Relaxed surfaces of PdSn (Pnma)

Miller indices refer to the conventional cell with roughly a = 6.2 Å, b = 3.9 Å, c = 6.3 Å. A slab's termination, or an adsorbate's site, needn't be the most stable one. Unless it was free, the lattice is the bulk crystal's, which may come from another functional.

A (001) slab (12 Pd and 12 Sn atoms), relaxed in r2SCAN:
24
Lattice="3.9455 0 0 0 6.0943 0 0 0 32.5248" pbc="T T F"
Sn 0.986 1.01 7.249
Pd 2.959 2.767 7.998
Pd 2.959 5.989 8.679
Sn 0.986 4.171 9.094
Sn 2.959 1.814 10.489
Pd 0.986 6.084 11.029
Pd 0.986 3.104 11.784
Sn 2.959 4.909 12.439
Sn 0.986 1.172 13.621
Pd 2.959 2.989 14.286
Pd 2.959 6.032 15.014
Sn 0.986 4.223 15.671
Sn 2.959 1.872 16.854
Pd 0.986 0.062 17.511
Pd 0.986 3.105 18.239
Sn 2.959 4.922 18.904
Sn 0.986 1.185 20.086
Pd 2.959 2.991 20.74
Pd 2.959 0.01 21.496
Sn 0.986 4.281 22.036
Sn 2.959 1.924 23.43
Pd 0.986 0.105 23.846
Pd 0.986 3.328 24.527
Sn 2.959 5.084 25.276

A (101) slab (12 Pd and 12 Sn atoms), relaxed in r2SCAN:
24
Lattice="3.9455 0 0 0 8.8937 0 0 0 26.6982" pbc="T T F"
Sn 0.986 7.778 7.252
Sn 0.986 2.553 7.865
Pd 2.959 0.666 8.074
Pd 0.986 5.238 8.311
Pd 2.959 3.419 9.624
Sn 2.959 6.114 9.839
Pd 0.986 7.994 9.935
Sn 2.959 0.849 10.681
Sn 0.986 3.317 11.508
Sn 0.986 6.874 12.445
Pd 0.986 0.667 12.533
Pd 2.959 5.024 12.493
Pd 0.986 3.329 14.205
Pd 2.959 7.685 14.166
Sn 2.959 1.478 14.253
Sn 2.959 5.035 15.19
Sn 0.986 7.503 16.017
Pd 2.959 0.359 16.763
Sn 0.986 2.238 16.859
Pd 0.986 4.933 17.074
Pd 2.959 3.114 18.387
Pd 0.986 7.686 18.624
Sn 2.959 5.799 18.833
Sn 2.959 0.574 19.447

A (011) slab (16 Pd and 16 Sn atoms), relaxed in r2SCAN:
32
Lattice="6.0943 0 0 0 7.5845 0 0 0 26.6914" pbc="T T F"
Sn 4.134 0.784 7.208
Sn 5.007 4.576 7.208
Pd 6.061 2.307 8.268
Pd 3.08 6.099 8.268
Pd 3.159 3.044 8.502
Pd 5.982 6.837 8.502
Sn 1.872 0.794 9.335
Sn 1.175 4.587 9.335
Sn 4.865 2.71 10.569
Sn 4.277 6.502 10.569
Pd 0.086 0.519 11.495
Pd 2.961 4.311 11.495
Pd 3.073 1.109 11.809
Pd 6.068 4.901 11.809
Sn 1.2 2.708 12.817
Sn 1.847 6.5 12.817
Sn 4.894 0.772 13.875
Sn 4.247 4.564 13.875
Pd 3.021 2.371 14.882
Pd 0.026 6.163 14.882
Pd 6.008 2.96 15.196
Pd 3.133 6.753 15.196
Sn 1.23 0.769 16.122
Sn 1.817 4.562 16.122
Sn 4.223 2.685 17.357
Sn 4.919 6.477 17.357
Pd 2.935 0.435 18.19
Pd 0.112 4.227 18.19
Pd 0.033 1.173 18.424
Pd 3.014 4.965 18.424
Sn 1.96 2.696 19.483
Sn 1.087 6.488 19.483

A (210) slab (20 Pd and 20 Sn atoms), relaxed in r2SCAN:
40
Lattice="6.4774 0 0 0 9.9704 0 0 0 25.0462" pbc="T T F"
Sn 2.737 4.041 7.288
Sn 0.502 9.026 7.288
Pd 1.435 1.663 7.393
Pd 1.803 6.648 7.393
Sn 3.958 0.837 7.931
Sn 5.758 5.822 7.931
Pd 5.271 3.177 8.332
Pd 4.445 8.162 8.332
Pd 1.166 4.6 9.524
Pd 2.073 9.585 9.524
Sn 0.615 1.928 9.847
Sn 2.624 6.913 9.847
Sn 3.725 3.869 10.348
Sn 5.991 8.854 10.348
Pd 4.486 1.185 10.67
Pd 5.23 6.17 10.67
Pd 2.017 2.656 12.072
Pd 1.222 7.641 12.072
Sn 0.569 4.951 12.172
Sn 2.669 9.937 12.172
Sn 5.908 1.896 12.874
Sn 3.808 6.881 12.874
Pd 4.461 4.192 12.974
Pd 5.255 9.177 12.974
Pd 1.247 0.678 14.376
Pd 1.992 5.663 14.376
Sn 2.752 2.979 14.698
Sn 0.486 7.964 14.698
Sn 5.863 4.92 15.199
Sn 3.853 9.905 15.199
Pd 5.311 2.248 15.522
Pd 4.405 7.233 15.522
Pd 1.206 3.671 16.715
Pd 2.032 8.656 16.715
Sn 0.719 1.026 17.115
Sn 2.519 6.011 17.115
Pd 4.674 0.2 17.653
Pd 5.042 5.185 17.653
Sn 3.741 2.806 17.758
Sn 5.976 7.792 17.758

A (111) slab (16 Pd and 16 Sn atoms), relaxed in r2SCAN:
32
Lattice="7.26 0 0 2.1442 7.2751 0 0 0 25.7889" pbc="T T F"
Pd 2.358 6.317 7.665
Sn 7.028 6.76 7.926
Sn 6.756 2.982 8.25
Pd 4.984 5.005 8.44
Sn 2.44 3.89 8.491
Pd 4.236 2.013 8.748
Sn 2.041 0.421 8.918
Pd 6.663 0.681 9.792
Pd 7.704 5.047 10.038
Sn 5.137 5.338 11.015
Pd 3.019 3.621 11.247
Sn 4.619 1.487 11.331
Sn 7.692 2.709 11.411
Pd 2.048 0.591 11.689
Sn 2.07 6.179 11.818
Pd 6.757 6.486 12.807
Pd 5.619 3.541 12.982
Sn 3.046 3.848 13.97
Pd 0.924 2.161 14.1
Sn 2.54 0.042 14.378
Sn 5.612 1.265 14.458
Pd 2.097 6.405 14.542
Sn 7.239 4.689 14.774
Pd 4.672 4.98 15.751
Pd 3.569 2.07 15.997
Sn 0.93 2.331 16.871
Pd 5.996 0.739 17.041
Pd 7.392 5.022 17.349
Sn 2.676 6.137 17.298
Sn 5.62 7.045 17.539
Sn 5.348 3.266 17.863
Pd 2.758 3.71 18.124

A (102) slab (16 Pd and 16 Sn atoms), relaxed in r2SCAN:
32
Lattice="3.9455 0 0 0 13.8029 0 0 0 25.0105" pbc="T T F"
Pd 0.986 13.171 7.576
Sn 0.986 10.548 7.794
Pd 0.986 2.51 8.16
Sn 2.959 4.4 8.176
Sn 0.986 6.963 8.202
Sn 2.959 0.749 8.579
Pd 2.959 8.887 8.602
Pd 2.959 11.891 9.241
Pd 0.986 4.808 10.051
Sn 0.986 2.257 10.82
Pd 0.986 7.863 10.767
Sn 2.959 9.781 11.042
Sn 0.986 12.412 11.029
Pd 2.959 0.524 11.419
Sn 2.959 6.148 11.398
Pd 2.959 3.585 12.176
Pd 0.986 10.218 12.835
Sn 0.986 7.655 13.612
Pd 0.986 13.279 13.592
Sn 2.959 1.391 13.982
Sn 0.986 4.022 13.969
Pd 2.959 5.94 14.243
Sn 2.959 11.546 14.19
Pd 2.959 8.995 14.96
Pd 0.986 1.912 15.769
Pd 0.986 4.916 16.409
Sn 0.986 13.054 16.432
Sn 2.959 6.84 16.808
Sn 0.986 9.403 16.835
Pd 2.959 11.293 16.85
Sn 2.959 3.255 17.217
Pd 2.959 0.632 17.434
